Relaxed point defects in Sr4Li4AsSb3 (Pmc21)

Each is one defect in a periodic cell, named by the atoms that it adds and removes. Nearby atoms may have rearranged, and its site needn't be the most stable one. Unless it was free, the lattice is the bulk crystal's, which may come from another functional.

As in place of one Li atom (As5Li15Sb12Sr16, charge -1, atomic moments summing to 0.4 μB), loosely relaxed in r2SCAN:
48
Lattice="0 -8.4387 -7.957 0 8.4387 -7.957 9.4784 0 -7.957" pbc="T T T"
As 9.472 1.262 -21.746
Sr 7.191 -0.377 -19.94
Li 9.473 1.527 -18.857
Sb 7.163 2.874 -18.116
Sb 4.753 -1.334 -17.695
Li 7.181 -2.748 -17.272
Sr 7.432 0.168 -15.923
Sr 2.285 0.359 -15.923
Sr 4.798 3.801 -15.91
Sr 9.473 -4.586 -15.803
Sr 9.472 3.82 -15.847
Li 4.756 -1.462 -14.703
Li 9.471 6.984 -14.71
Sb 7.039 -3.03 -14.151
Sb 2.359 -2.89 -14.154
Sb 7.103 5.515 -14.146
Sb 4.767 1.271 -13.722
As 9.449 1.656 -13.578
Li 7.245 -5.774 -13.181
Li 2.24 2.657 -13.177
Li 7.122 2.744 -13.185
Sr 2.286 -0.375 -11.982
Sr 4.759 -3.895 -11.918
Sr 0.002 -3.812 -11.882
Sr 7.217 -0.358 -11.933
Sr 4.714 4.551 -11.922
Sr 9.473 -3.56 -11.827
Li 4.765 -7.013 -10.679
Li 4.717 1.428 -10.696
Li 9.465 1.515 -10.66
Sb 2.313 2.885 -10.169
Sb 2.372 -5.554 -10.14
Sb 7.105 2.905 -10.139
As 0.004 -1.332 -10.015
Sb 4.73 -1.329 -9.756
As 9.477 -1.238 -9.645
Li 2.292 -2.746 -9.307
Li 7.187 -2.675 -9.197
Li 2.27 5.77 -9.186
Sr 2.082 0.189 -7.992
Sr 7.183 0.365 -7.988
Sr 4.685 3.826 -7.961
Li 4.717 -1.469 -6.763
Sb 2.442 -3.02 -6.213
As 0.07 -0.908 -5.942
Sb 4.7 1.277 -5.781
Li 2.346 2.722 -5.251
Sr 2.287 -0.336 -3.944

As in place of one Sr atom (As5Li16Sb12Sr15, charge +1), relaxed in r2SCAN:
48
Lattice="0 -8.4387 -7.957 0 8.4387 -7.957 9.4784 0 -7.957" pbc="T T T"
Sr 7.196 -0.27 -19.939
Li 9.475 1.468 -18.607
Sb 7.12 2.911 -18.141
Sb 4.603 -1.334 -17.815
As 9.458 -1.264 -17.729
Li 7.241 -2.721 -17.242
Sr 2.267 0.398 -15.973
Sr 7.195 0.392 -15.957
Sr 4.785 3.926 -15.929
Sr 9.443 -4.629 -15.812
Li 4.694 -1.399 -14.598
Li 9.445 -1.36 -14.585
Li 0.032 -1.376 -14.438
Sb 2.339 -2.807 -14.169
Sb 7.091 -2.842 -14.212
Sb 7.173 5.611 -14.194
As 0.006 1.319 -13.781
As 9.382 1.315 -13.812
Sb 4.727 1.374 -13.76
Li 7.203 -5.722 -13.244
Li 2.266 2.697 -13.173
Li 7.225 2.722 -13.249
Sr 4.699 -3.892 -11.973
Sr 2.296 -0.289 -11.962
Sr 7.167 -0.278 -12.021
Sr 0.035 -3.793 -11.855
Sr 9.45 -3.825 -11.861
Sr 4.781 4.516 -11.943
Li 4.486 -7.063 -10.855
Li 4.74 1.457 -10.65
Sb 2.347 2.888 -10.171
Sb 7.175 2.872 -10.197
Sb 2.341 -5.398 -10.046
Sb 4.764 -1.306 -9.732
Li 2.254 -2.606 -9.395
Li 7.186 -2.761 -9.277
Li 2.26 5.679 -9.219
Sr 7.169 0.393 -7.976
Sr 2.284 0.377 -7.896
Sr 4.707 3.866 -7.948
Sr 0.044 3.743 -7.807
Li 4.773 -1.382 -6.657
Sb 2.35 -2.689 -5.922
Sb 4.79 1.353 -5.792
Li 2.256 2.105 -4.922
As 2.278 -0.944 -3.61
Li 0.269 1.312 -3.029
As 0.231 -1.293 -2.085

As in place of one Sr atom (As5Li16Sb12Sr15, charge -3), loosely relaxed in r2SCAN:
48
Lattice="0 -8.4387 -7.957 0 8.4387 -7.957 9.4784 0 -7.957" pbc="T T T"
Sr 7.086 -0.191 -19.843
Sb 7.213 2.891 -18.108
Sb 4.908 -1.394 -17.598
Li 7.337 -2.662 -17.256
As 9.215 6.816 -17.142
Sr 2.221 0.268 -16.185
Sr 7.369 0.292 -15.905
Sr 4.741 3.77 -15.945
Li 4.821 -1.393 -14.613
Li 0.051 -1.367 -14.491
Sb 2.438 -2.859 -14.086
Sb 7.257 -2.816 -14.065
Sb 7.125 5.614 -14.103
As 9.459 1.499 -13.932
As 0.049 1.327 -13.796
Sb 4.8 1.32 -13.729
Li 2.317 2.718 -13.306
Li 7.24 2.73 -13.253
Li 7.319 -5.683 -13.23
Sr 2.358 -0.29 -12.004
Sr 4.726 4.668 -11.969
Sr 4.809 -3.996 -11.913
Sr 0.042 -3.701 -11.86
Sr 7.369 -0.314 -11.783
Li 0.053 1.489 -10.747
Li 4.807 1.502 -10.731
Sb 2.382 -5.409 -10.173
Sb 2.426 2.911 -10.172
Sb 7.237 2.892 -10.195
As 0.052 -1.2 -9.961
Sb 4.756 -1.275 -9.791
Li 2.339 5.826 -9.613
Li 2.317 -2.663 -9.299
Li 7.02 -2.796 -9.194
Sr 2.244 0.304 -7.952
Sr 4.799 3.994 -7.981
Sr 0.071 -4.586 -7.853
Sr 7.18 0.395 -7.937
Sr 0.062 3.899 -7.882
Li 4.744 -1.439 -6.747
Sb 2.431 -2.924 -6.328
Sb 4.771 1.396 -5.862
Li 0.328 -1.153 -5.719
Li 2.299 2.626 -5.268
Sr 0.096 -3.728 -3.822
Li 3.459 0.409 -3.439
Li 0.423 1.521 -3.351
As 1.016 -0.914 -3.202

As in place of one Sr atom (As5Li16Sb12Sr15, charge -5), relaxed in r2SCAN:
48
Lattice="0 -8.4387 -7.957 0 8.4387 -7.957 9.4784 0 -7.957" pbc="T T T"
Sr 9.477 -3.729 -19.878
Sr 7.13 -0.549 -19.858
Sb 7.178 2.893 -18.209
Sb 4.581 -1.214 -17.744
Li 8.051 -3.536 -16.527
Sr 7.222 0.226 -16.001
Sr 2.026 0.637 -15.898
As 9.472 -5.239 -15.087
Li 4.587 -1.252 -14.763
Sb 2.4 -2.962 -14.244
Sb 7.094 5.481 -14.24
Sb 6.953 -2.519 -14.069
Sb 4.615 1.451 -13.829
Li 7.574 -5.885 -13.406
As 0.011 0.405 -13.373
Li 1.908 2.534 -13.375
Li 7.156 2.776 -13.392
Sr 4.865 -3.833 -12.02
Sr 4.633 4.599 -12.02
Sr 2.354 -0.566 -11.886
Sr 7.372 -0.074 -11.939
Li 4.771 -6.962 -10.798
Li 0.006 1.315 -10.815
Li 4.7 1.48 -10.786
Sb 2.478 -5.468 -10.423
Sb 7.013 2.967 -10.42
Sb 2.305 2.901 -10.255
Sb 4.903 -1.219 -9.794
As 0.014 -1.324 -9.686
Li 0.007 -5.835 -9.471
Li 7.251 -2.571 -9.244
Li 2.227 5.88 -9.233
Li 1.432 -3.518 -8.599
Sr 4.659 -4.41 -8.076
Sr 4.841 4.028 -8.063
Sr 2.27 0.226 -8.041
Sr 7.455 0.604 -7.958
Sr 0.003 3.763 -7.994
Li 0.001 -1.963 -7.032
Li 4.895 -1.271 -6.78
Li 0.012 6.773 -6.761
Sb 2.525 -2.542 -6.116
As 0.009 1.448 -5.988
Sb 4.87 1.434 -5.893
Li 2.354 2.779 -5.429
Sr 0.001 -3.674 -4.135
Sr 2.102 -0.078 -3.97
As 0 -1.311 -1.824

As in place of one Sr atom (As5Li16Sb12Sr15, charge -2, atomic moments summing to 0.5 μB), loosely relaxed in r2SCAN:
48
Lattice="0 -8.4387 -7.957 0 8.4387 -7.957 9.4784 0 -7.957" pbc="T T T"
Sr 7.093 -0.186 -19.845
Sb 7.224 2.898 -18.111
Sb 4.869 -1.391 -17.619
Li 7.321 -2.67 -17.237
As 9.336 6.846 -17.228
Sr 2.274 0.317 -16.147
Sr 7.342 0.301 -15.931
Sr 4.763 3.792 -15.948
Li 4.81 -1.408 -14.638
Li 0.071 -1.35 -14.492
Sb 2.424 -2.869 -14.109
Sb 7.242 -2.833 -14.088
Sb 7.147 5.617 -14.122
As 9.45 1.448 -13.867
As 0.055 1.319 -13.795
Sb 4.797 1.322 -13.739
Li 7.315 -5.694 -13.258
Li 2.322 2.713 -13.283
Li 7.24 2.75 -13.235
Sr 2.365 -0.296 -11.998
Sr 4.809 -4.003 -11.926
Sr 0.045 -3.661 -11.852
Sr 7.274 -0.292 -11.887
Sr 4.741 4.652 -11.949
Li 0.06 1.484 -10.754
Li 4.8 1.5 -10.704
Sb 2.38 -5.386 -10.162
Sb 2.419 2.905 -10.169
Sb 7.244 2.884 -10.197
As 0.049 -1.195 -9.93
Sb 4.78 -1.286 -9.787
Li 2.358 5.77 -9.458
Li 2.324 -2.656 -9.284
Li 7.082 -2.799 -9.215
Sr 7.196 0.382 -7.952
Sr 4.807 3.957 -7.981
Sr 0.069 -4.593 -7.853
Sr 2.259 0.305 -7.934
Sr 0.062 3.86 -7.864
Li 4.754 -1.436 -6.727
Sb 2.437 -2.927 -6.284
Sb 4.786 1.381 -5.867
Li 0.246 -1.257 -5.849
Li 2.285 2.601 -5.234
Sr 0.084 -3.75 -3.836
Li 3.475 0.472 -3.447
As 0.996 -0.84 -3.321
Li 0.305 1.626 -3.219

As in place of one Sr atom (As5Li16Sb12Sr15, charge -4, atomic moments summing to 0.4 μB), relaxed in r2SCAN:
48
Lattice="0 -8.4387 -7.957 0 8.4387 -7.957 9.4784 0 -7.957" pbc="T T T"
Sr 7.135 -0.511 -19.873
Sb 7.163 2.893 -18.224
Sb 4.591 -1.232 -17.753
Li 8.051 -3.388 -16.577
Sr 7.162 0.242 -16.039
Sr 4.67 4.024 -16.037
Sr 2.098 0.554 -15.909
As 9.444 -5.59 -14.941
Li 4.621 -1.303 -14.734
Sb 2.378 -2.959 -14.23
Sb 7.113 5.479 -14.231
Sb 7.006 -2.59 -14.088
Sb 4.648 1.426 -13.833
As 0.022 0.549 -13.462
Li 7.361 -5.712 -13.428
Li 2.096 2.671 -13.405
Li 7.174 2.749 -13.377
Sr 4.829 -3.82 -12.01
Sr 4.669 4.607 -12.003
Sr 0.007 -3.751 -11.871
Sr 2.358 -0.522 -11.909
Sr 7.376 -0.108 -11.936
Li 4.757 -6.961 -10.798
Li 0.005 1.355 -10.814
Li 4.721 1.483 -10.793
Sb 2.462 -5.487 -10.382
Sb 7.033 2.955 -10.389
Sb 2.322 2.9 -10.264
Sb 4.901 -1.23 -9.802
As 0.013 -1.298 -9.735
Li 0.004 -5.962 -9.443
Li 7.259 -2.603 -9.263
Li 2.224 5.844 -9.256
Li 1.416 -3.437 -8.593
Sr 2.33 0.24 -8.084
Sr 4.832 4.024 -8.074
Sr 7.38 0.534 -7.967
Sr 0.007 3.731 -7.992
Li 0.008 -1.505 -6.862
Li 4.867 -1.312 -6.752
Li 0.007 6.794 -6.831
Sb 2.48 -2.597 -6.126
As 0.006 1.332 -6.035
Sb 4.833 1.416 -5.886
Li 2.335 2.754 -5.419
Sr 0.003 -3.709 -4.131
Sr 2.106 -0.106 -3.968
As 0.002 -1.325 -1.811

Sb in place of one Li atom (As4Li15Sb13Sr16, charge +2), relaxed in r2SCAN:
48
Lattice="0 -8.4387 -7.957 0 8.4387 -7.957 9.4784 0 -7.957" pbc="T T T"
As 9.446 1.088 -21.713
Sr 7.139 -0.364 -19.91
Sr 9.469 -3.75 -19.764
Li 9.463 1.428 -18.69
Sb 7.163 2.91 -18.139
Sb 4.739 -1.303 -17.681
Li 7.225 -2.67 -17.174
Sr 2.294 0.311 -16.015
Sr 7.234 0.337 -15.981
Sr 4.754 3.936 -15.966
Sr 9.467 -4.652 -15.827
Sr 9.414 3.714 -15.773
Li 4.74 -1.518 -14.718
Li 9.464 -1.417 -14.727
Sb 2.345 -2.962 -14.199
Sb 7.152 -2.897 -14.148
Sb 7.129 5.548 -14.149
As 9.457 1.243 -13.77
Sb 4.767 1.276 -13.728
Li 7.223 -5.725 -13.154
Sb 2.216 2.644 -13.192
Li 7.24 2.716 -13.16
Sr 7.24 -0.366 -11.954
Sr 4.756 -3.899 -11.947
Sr 2.297 -0.559 -11.926
Sr 4.806 4.665 -11.934
Sr 9.437 -3.584 -11.767
Li 4.74 -6.956 -10.682
Li 4.763 1.434 -10.676
Li 9.476 1.494 -10.731
Sb 2.346 2.92 -10.175
Sb 7.132 2.907 -10.181
Sb 2.338 -5.52 -10.137
As 0.005 -1.254 -9.776
Sb 4.744 -1.323 -9.763
Li 2.25 -2.678 -9.205
Li 7.225 -2.668 -9.207
Li 2.245 5.772 -9.218
Sr 7.156 0.347 -8.018
Sr 2.311 0.353 -7.971
Sr 4.812 3.885 -7.953
Li 0.01 6.899 -6.859
Li 4.793 -1.406 -6.726
Sb 2.362 -2.715 -6.237
Sb 4.755 1.367 -5.77
Li 2.249 2.705 -5.266
Sr 2.297 -0.275 -4.01
As 0.004 -1.215 -1.788

Sb in place of one Li atom (As4Li15Sb13Sr16, charge -2), loosely relaxed in r2SCAN:
48
Lattice="0 -8.4387 -7.957 0 8.4387 -7.957 9.4784 0 -7.957" pbc="T T T"
As 9.462 1.226 -21.725
Sr 7.192 -0.386 -19.939
Sr 9.46 -3.821 -19.833
Li 9.474 1.531 -18.868
Sb 7.168 2.875 -18.11
Sb 4.785 -1.343 -17.654
Li 7.198 -2.752 -17.211
Sr 7.43 0.195 -15.886
Sr 2.276 0.357 -15.901
Sr 4.784 3.767 -15.896
Sr 9.45 3.859 -15.846
Sr 9.46 -4.595 -15.745
Li 4.772 -1.498 -14.673
Li 9.46 6.987 -14.688
Sb 2.351 -2.881 -14.157
Sb 6.962 -3.143 -14.123
Sb 7.068 5.552 -14.149
Sb 4.763 1.235 -13.72
As 9.318 1.884 -13.532
Li 7.219 -5.794 -13.179
Li 2.247 2.616 -13.169
Li 7.039 2.806 -13.171
Sr 2.276 -0.401 -11.984
Sr 7.23 -0.366 -11.997
Sr 4.737 -3.927 -11.93
Sr 9.474 -3.543 -11.864
Sr 4.699 4.56 -11.896
Li 4.728 1.428 -10.725
Li 9.454 1.534 -10.729
Li 4.797 -7.004 -10.632
Sb 2.309 2.903 -10.169
Sb 2.371 -5.568 -10.13
Sb 7.088 2.908 -10.109
As 0.007 -1.323 -10.027
Sb 4.742 -1.34 -9.775
As 9.473 -1.251 -9.613
Li 2.283 -2.761 -9.268
Li 7.174 -2.679 -9.206
Li 2.273 5.769 -9.167
Sr 2.256 0.261 -8.1
Sr 7.172 0.351 -7.97
Sr 4.692 3.819 -7.93
Li 4.68 -1.511 -6.736
Sb 2.475 -3.184 -6.199
Sb 0.294 -0.767 -5.977
Sb 4.687 1.255 -5.78
Li 2.282 2.701 -5.278
Sr 2.421 -0.315 -3.842

Sb in place of one Li atom (As4Li15Sb13Sr16, charge -4), loosely relaxed in r2SCAN:
48
Lattice="0 -8.4387 -7.957 0 8.4387 -7.957 9.4784 0 -7.957" pbc="T T T"
As 9.473 1.291 -21.728
Sr 7.182 -0.355 -19.957
Sb 7.166 2.844 -18.127
Sb 4.739 -1.317 -17.699
Li 7.15 -2.751 -17.231
Sr 7.404 0.199 -15.867
Sr 2.266 0.393 -15.944
Sr 4.838 3.734 -15.908
Sr 9.469 3.869 -15.81
Li 4.739 -1.519 -14.699
Sb 2.339 -2.858 -14.174
Sb 7.107 5.626 -14.182
Sb 6.848 -3.177 -14.099
Sb 4.79 1.195 -13.748
As 9.439 1.887 -13.58
Li 7.154 -5.779 -13.204
Li 2.359 2.631 -13.204
Li 7.148 2.812 -13.226
Sr 2.301 -0.376 -12.019
Sr 7.268 -0.357 -12.044
Sr 4.716 -3.879 -11.919
Sr 0.001 -3.825 -11.907
Sr 4.765 4.554 -11.881
Li 0.002 1.483 -10.865
Li 4.725 -7.024 -10.708
Li 4.753 1.417 -10.722
Li 9.468 1.561 -10.702
Sb 2.318 2.862 -10.154
Sb 2.371 -5.539 -10.133
As 0.001 -1.308 -10.066
Sb 7.113 2.904 -10.124
Sb 4.741 -1.3 -9.77
Li 2.339 -2.754 -9.265
Li 7.194 -2.664 -9.249
Li 2.261 5.774 -9.222
Sr 2.092 0.221 -7.95
Sr 7.213 0.366 -7.982
Sr 4.662 3.792 -7.953
Sr 0.004 -4.412 -7.72
Li 4.712 -1.513 -6.75
Li 0.013 7.018 -6.711
Sb 2.69 -3.244 -6.161
Sb 0.072 -1.361 -6.141
Sb 4.673 1.258 -5.786
Li 2.294 2.766 -5.288
Sr 2.215 -0.351 -4.058
Sr 0.006 -3.691 -3.932
As 0.001 -1.25 -1.7

Sb in place of one Li atom (As4Li15Sb13Sr16, charge -1, atomic moments summing to 0.4 μB), loosely relaxed in r2SCAN:
48
Lattice="0 -8.4387 -7.957 0 8.4387 -7.957 9.4784 0 -7.957" pbc="T T T"
As 9.471 1.256 -21.728
Sr 7.193 -0.382 -19.949
Li 9.476 1.51 -18.848
Sb 7.163 2.883 -18.112
Sb 4.761 -1.331 -17.679
Li 7.202 -2.739 -17.252
Sr 7.368 0.233 -15.959
Sr 2.285 0.36 -15.902
Sr 4.791 3.791 -15.908
Sr 9.475 -4.619 -15.772
Sr 9.471 3.831 -15.822
Li 4.766 -1.464 -14.685
Li 9.471 6.985 -14.699
Sb 2.368 -2.882 -14.156
Sb 7.023 -3.082 -14.133
Sb 7.088 5.53 -14.145
Sb 4.768 1.266 -13.714
As 9.429 1.745 -13.545
Li 7.238 -5.788 -13.167
Li 2.246 2.637 -13.159
Li 7.116 2.765 -13.179
Sr 2.284 -0.384 -11.986
Sr 4.745 -3.904 -11.911
Sr 0.001 -3.81 -11.878
Sr 7.186 -0.345 -11.915
Sr 4.718 4.554 -11.906
Li 4.777 -7.004 -10.668
Li 4.712 1.437 -10.698
Li 9.463 1.527 -10.701
Sb 2.318 2.897 -10.162
Sb 2.372 -5.558 -10.13
Sb 7.101 2.905 -10.125
As 0.003 -1.312 -10.032
Sb 4.731 -1.328 -9.748
As 9.473 -1.241 -9.625
Li 2.277 -2.74 -9.292
Li 7.186 -2.672 -9.179
Li 2.269 5.775 -9.169
Sr 2.173 0.259 -8.048
Sr 7.18 0.361 -7.96
Sr 4.69 3.827 -7.951
Li 4.705 -1.476 -6.746
Sb 2.459 -3.088 -6.201
Sb 0.102 -1.026 -5.99
Sb 4.695 1.272 -5.774
Li 2.333 2.724 -5.25
Sr 2.332 -0.321 -3.899
Sr -0.001 -3.607 -3.834

Sb in place of one Sr atom (As4Li16Sb13Sr15, charge -1), loosely relaxed in r2SCAN:
48
Lattice="0 -8.4387 -7.957 0 8.4387 -7.957 9.4784 0 -7.957" pbc="T T T"
Sr 7.188 -0.319 -19.842
Li 4.791 1.411 -18.552
Sb 7.138 2.93 -18.049
Sb 4.745 -1.3 -17.638
Li 7.348 -2.789 -17.102
Sb 9.469 -5.195 -16.511
Sr 2.121 0.485 -15.898
Sr 4.775 3.95 -15.868
Sr 7.333 0.284 -15.846
Li 4.708 -1.365 -14.687
Li 0.013 -1.425 -14.455
Sb 2.349 -2.85 -14.109
Sb 7.088 -2.868 -14.115
Sb 7.138 5.6 -14.107
Sb 4.744 1.393 -13.688
As 0.011 1.11 -13.456
Li 7.308 -5.729 -13.249
Li 2.192 2.711 -13.238
Li 7.234 2.776 -13.238
Sr 7.189 -0.335 -11.988
Sr 4.805 -3.822 -11.933
Sr 2.298 -0.339 -11.893
Sr 4.684 4.624 -11.93
Sr 0.003 -3.697 -11.776
Li 9.475 1.425 -10.804
Li 0.009 1.478 -10.72
Li 4.676 1.408 -10.609
Sb 2.387 -5.518 -10.245
Sb 7.089 2.896 -10.249
Sb 2.348 2.945 -10.099
As 0.011 -1.163 -9.775
Sb 4.755 -1.288 -9.702
Li 7.233 -2.6 -9.2
Li 2.242 5.836 -9.182
Li 2.118 -2.808 -9.149
Sr 2.161 0.278 -7.888
Sr 7.367 0.466 -7.936
Sr 4.707 3.935 -7.906
Sr 0.002 3.815 -7.807
Li 0.002 -2.538 -7.454
Li 4.79 -1.363 -6.714
Sb 2.408 -2.855 -6.161
Sb 4.74 1.383 -5.72
As 0.008 1.473 -5.693
Li 2.262 2.776 -5.28
Sr 2.294 -0.326 -4.024
Sr 0.002 -3.712 -3.921
As 0.007 -1.207 -1.85

Sb in place of one Sr atom (As4Li16Sb13Sr15, charge -3), relaxed in r2SCAN:
48
Lattice="0 -8.4387 -7.957 0 8.4387 -7.957 9.4784 0 -7.957" pbc="T T T"
Sr 7.113 -0.193 -19.787
Sb 7.285 3.016 -18.1
Sb 4.849 -1.317 -17.557
Li 7.303 -2.674 -17.106
Sr 2.376 0.3 -15.863
Sr 4.826 3.766 -15.918
Sr 7.401 0.447 -15.844
Li 4.867 -1.423 -14.581
Li 0.003 -1.377 -14.523
Sb 7.211 -2.935 -14.105
Sb 2.434 -2.815 -14.044
Sb 7.059 5.636 -14.006
As 9.216 2 -13.764
Sb 4.791 1.298 -13.659
As 0.05 1.199 -13.64
Li 7.391 -5.67 -13.127
Li 2.263 2.656 -13.104
Li 7.01 2.905 -13.078
Sr 4.781 -4.055 -11.898
Sr 2.321 -0.371 -11.887
Sr 7.312 -0.229 -11.947
Sr 4.672 4.728 -11.866
Sr 0.019 -3.845 -11.798
Li 0.067 1.686 -10.87
Li 4.764 1.518 -10.692
Sb 2.391 -5.56 -10.097
Sb 7.144 2.895 -10.099
Sb 2.381 3.014 -10.147
Sb 4.761 -1.308 -9.758
As 0.053 -1.224 -9.747
As 9.432 -1.328 -9.327
Li 2.295 -2.737 -9.179
Li 7.159 -2.646 -9.183
Li 2.36 5.869 -9.21
Sr 2.325 0.457 -7.981
Sr 7.176 0.318 -7.913
Sr 4.777 3.944 -7.917
Sr 0.036 4.108 -7.893
Sr 0.032 -4.928 -7.804
Li 0.136 -1.87 -7.128
Li 4.666 -1.451 -6.67
Sb 2.434 -3.202 -6.283
Sb 4.854 1.416 -5.824
Sb 1.022 -0.288 -5.191
Li 2.227 2.399 -5.085
Sr 0.154 -3.3 -3.813
Li 3.512 0.432 -3.522
Li 0.504 0.955 -2.748

Sb in place of one Sr atom (As4Li16Sb13Sr15, charge -5), loosely relaxed in r2SCAN:
48
Lattice="0 -8.4387 -7.957 0 8.4387 -7.957 9.4784 0 -7.957" pbc="T T T"
Sr 9.477 -3.797 -19.936
Sr 7.144 -0.61 -19.838
Sb 7.18 2.9 -18.2
Sb 4.6 -1.209 -17.732
Li 7.986 -3.359 -16.729
Sr 7.247 0.256 -15.973
Sr 2.06 0.612 -15.884
Sb 9.441 -5.212 -15.083
Li 9.473 -2.109 -15.035
Li 4.592 -1.236 -14.759
Sb 2.415 -2.96 -14.257
Sb 7.079 5.486 -14.252
Sb 6.945 -2.463 -14.072
Sb 4.613 1.457 -13.816
As 0.011 0.368 -13.353
Li 7.122 2.791 -13.396
Li 7.548 -6.018 -13.234
Li 1.931 2.435 -13.225
Sr 4.888 -3.823 -12.024
Sr 4.608 4.606 -12.021
Sr 2.349 -0.616 -11.861
Sr 7.366 -0.049 -11.934
Li 4.793 -6.96 -10.806
Li 0.009 1.32 -10.82
Li 4.681 1.483 -10.798
Sb 2.499 -5.458 -10.438
Sb 6.993 2.979 -10.446
Sb 2.306 2.911 -10.242
Sb 4.891 -1.217 -9.785
As 0.014 -1.309 -9.693
Li 0.004 -5.989 -9.622
Li 7.242 -2.564 -9.232
Li 2.246 5.881 -9.22
Li 1.487 -3.391 -8.757
Sr 4.629 -4.411 -8.052
Sr 2.25 0.246 -8.015
Sr 0.006 3.772 -7.997
Sr 4.892 4.011 -8.035
Sr 7.408 0.577 -7.949
Li 4.882 -1.264 -6.77
Li 0.011 6.769 -6.781
Sb 2.524 -2.501 -6.116
As 0.013 1.515 -5.952
Sb 4.874 1.419 -5.863
Li 2.389 2.789 -5.431
Sr 0.003 -3.61 -4.081
Sr 2.113 -0.073 -3.98
As 0.004 -1.273 -1.802

Sb in place of one Sr atom (As4Li16Sb13Sr15, charge -2, atomic moments summing to 0.4 μB), relaxed in r2SCAN:
48
Lattice="0 -8.4387 -7.957 0 8.4387 -7.957 9.4784 0 -7.957" pbc="T T T"
Sr 7.119 -0.204 -19.814
Sb 7.267 3.009 -18.099
Sb 4.842 -1.347 -17.583
Li 7.303 -2.678 -17.131
Sr 2.368 0.301 -15.903
Sr 7.259 0.443 -15.936
Sr 4.829 3.824 -15.931
Li 4.831 -1.434 -14.591
Li 0.016 -1.378 -14.536
Sb 7.195 -2.927 -14.117
Sb 2.421 -2.83 -14.051
Sb 7.102 5.606 -14.02
As 9.325 1.759 -13.838
As 0.053 1.234 -13.655
Sb 4.78 1.329 -13.677
Li 7.362 -5.683 -13.152
Li 2.261 2.672 -13.108
Li 7.098 2.832 -13.104
Sr 7.301 -0.298 -11.96
Sr 4.776 -4.036 -11.903
Sr 2.332 -0.351 -11.891
Sr 4.708 4.692 -11.874
Sr 0.041 -3.799 -11.799
Li 3.573 -7.928 -11.408
Li 0.06 1.633 -10.831
Li 4.784 1.498 -10.694
Sb 2.39 2.984 -10.152
Sb 2.379 -5.51 -10.078
Sb 7.191 2.872 -10.142
Sb 4.762 -1.308 -9.751
As 0.04 -1.21 -9.728
As 9.433 -1.321 -9.379
Li 2.344 5.859 -9.262
Li 2.276 -2.693 -9.193
Li 7.176 -2.648 -9.18
Sr 7.194 0.331 -7.937
Sr 2.32 0.443 -7.936
Sr 4.776 3.936 -7.942
Sr 0.06 4.053 -7.888
Sr 0.015 -4.872 -7.807
Li 0.051 -1.78 -7.058
Li 4.725 -1.422 -6.676
Sb 2.414 -3.068 -6.278
Sb 4.857 1.416 -5.832
Li 2.259 2.411 -5.065
Sb 1.153 -0.405 -4.907
Sr 0.096 -3.431 -3.799
Li 0.298 1.202 -2.645

Sb in place of one Sr atom (As4Li16Sb13Sr15, charge -4, atomic moments summing to 0.3 μB), relaxed in r2SCAN:
48
Lattice="0 -8.4387 -7.957 0 8.4387 -7.957 9.4784 0 -7.957" pbc="T T T"
Sr 7.149 -0.555 -19.858
Sb 7.168 2.909 -18.22
Sb 4.616 -1.239 -17.738
Li 7.928 -3.197 -16.746
Sr 7.169 0.28 -16.012
Sr 2.125 0.534 -15.901
Sb 9.39 -5.498 -14.958
Li 4.623 -1.296 -14.738
Sb 2.397 -2.968 -14.243
Sb 7.113 5.473 -14.243
Sb 6.992 -2.541 -14.091
Sb 4.649 1.429 -13.827
As 0.033 0.477 -13.436
Li 7.156 2.761 -13.374
Li 7.302 -5.81 -13.254
Li 2.143 2.639 -13.283
Sr 4.833 -3.798 -12.006
Sr 4.666 4.62 -12.013
Sr 0.013 -3.78 -11.91
Sr 2.365 -0.556 -11.894
Sr 7.364 -0.091 -11.941
Li 4.774 -6.957 -10.804
Li 0.013 1.36 -10.837
Li 4.715 1.49 -10.804
Sb 2.474 -5.48 -10.397
Sb 7.027 2.965 -10.417
Sb 2.329 2.91 -10.25
Sb 4.893 -1.233 -9.799
As 0.019 -1.283 -9.738
Li 0.004 -6.13 -9.602
Li 7.258 -2.603 -9.258
Li 2.245 5.836 -9.244
Li 1.427 -3.375 -8.672
Sr 4.646 -4.413 -8.06
Sr 2.328 0.243 -8.066
Sr 7.34 0.495 -7.96
Sr 0.012 3.732 -7.984
Sr 4.881 3.985 -8.04
Li 0.004 -1.587 -6.907
Li 0.015 6.777 -6.841
Li 4.863 -1.318 -6.737
Sb 2.49 -2.58 -6.126
As 0.011 1.365 -6.016
Sb 4.826 1.39 -5.86
Li 2.355 2.756 -5.412
Sr 0.004 -3.65 -4.086
Sr 2.129 -0.105 -3.978
As 0.011 -1.285 -1.803

Li in place of one As atom (As3Li17Sb12Sr16, charge +4), relaxed in r2SCAN:
48
Lattice="0 -8.4387 -7.957 0 8.4387 -7.957 9.4784 0 -7.957" pbc="T T T"
Sr 7.024 -0.454 -19.857
Li 9.475 1.651 -19.227
Sb 7.247 2.782 -18.257
Sb 4.682 -1.386 -17.795
As 9.471 -1.29 -17.849
Li 7.138 -2.69 -17.28
Li 9.475 1.064 -16.923
Sr 9.471 -4.36 -16.086
Sr 2.479 0.294 -16.135
Sr 4.743 3.894 -16.004
Sr 6.913 0.248 -15.931
Li 4.707 -1.527 -14.631
Sb 7.145 -2.911 -14.203
Sb 2.325 -2.847 -14.228
Sb 7.159 5.593 -14.237
Sb 4.665 1.331 -13.765
Li 7.276 2.7 -13.346
Li 6.985 -5.542 -13.154
Li 2.492 2.891 -13.178
Sr 7.218 -0.29 -12.057
Sr 4.674 -3.872 -11.992
Sr 4.801 4.568 -11.994
Sr 0.008 -3.718 -11.927
Sr 2.455 -0.455 -11.898
Li 4.719 -6.966 -10.782
Li 4.748 1.472 -10.783
Li 9.477 1.467 -10.489
Sb 2.229 2.785 -10.301
Sb 7.144 2.894 -10.254
Sb 2.334 -5.539 -10.239
Sb 4.794 -1.383 -9.831
As 9.475 -1.15 -9.748
Li 2.321 -2.686 -9.318
Li 7.232 -2.695 -9.297
Li 2.239 5.742 -9.294
Sr 7.011 0.298 -8.163
Sr 2.564 0.254 -7.977
Sr 4.73 3.894 -8.038
Sr 0.001 3.809 -7.911
Li 0.008 6.742 -7.162
Li 0.003 -1.356 -6.869
Li 4.788 -1.521 -6.677
Sb 2.335 -2.904 -6.248
As 0.004 1.229 -6.163
Sb 4.819 1.331 -5.809
Li 2.228 2.706 -5.387
Sr 2.256 -0.282 -4.095
Sr 0.001 -3.493 -3.867
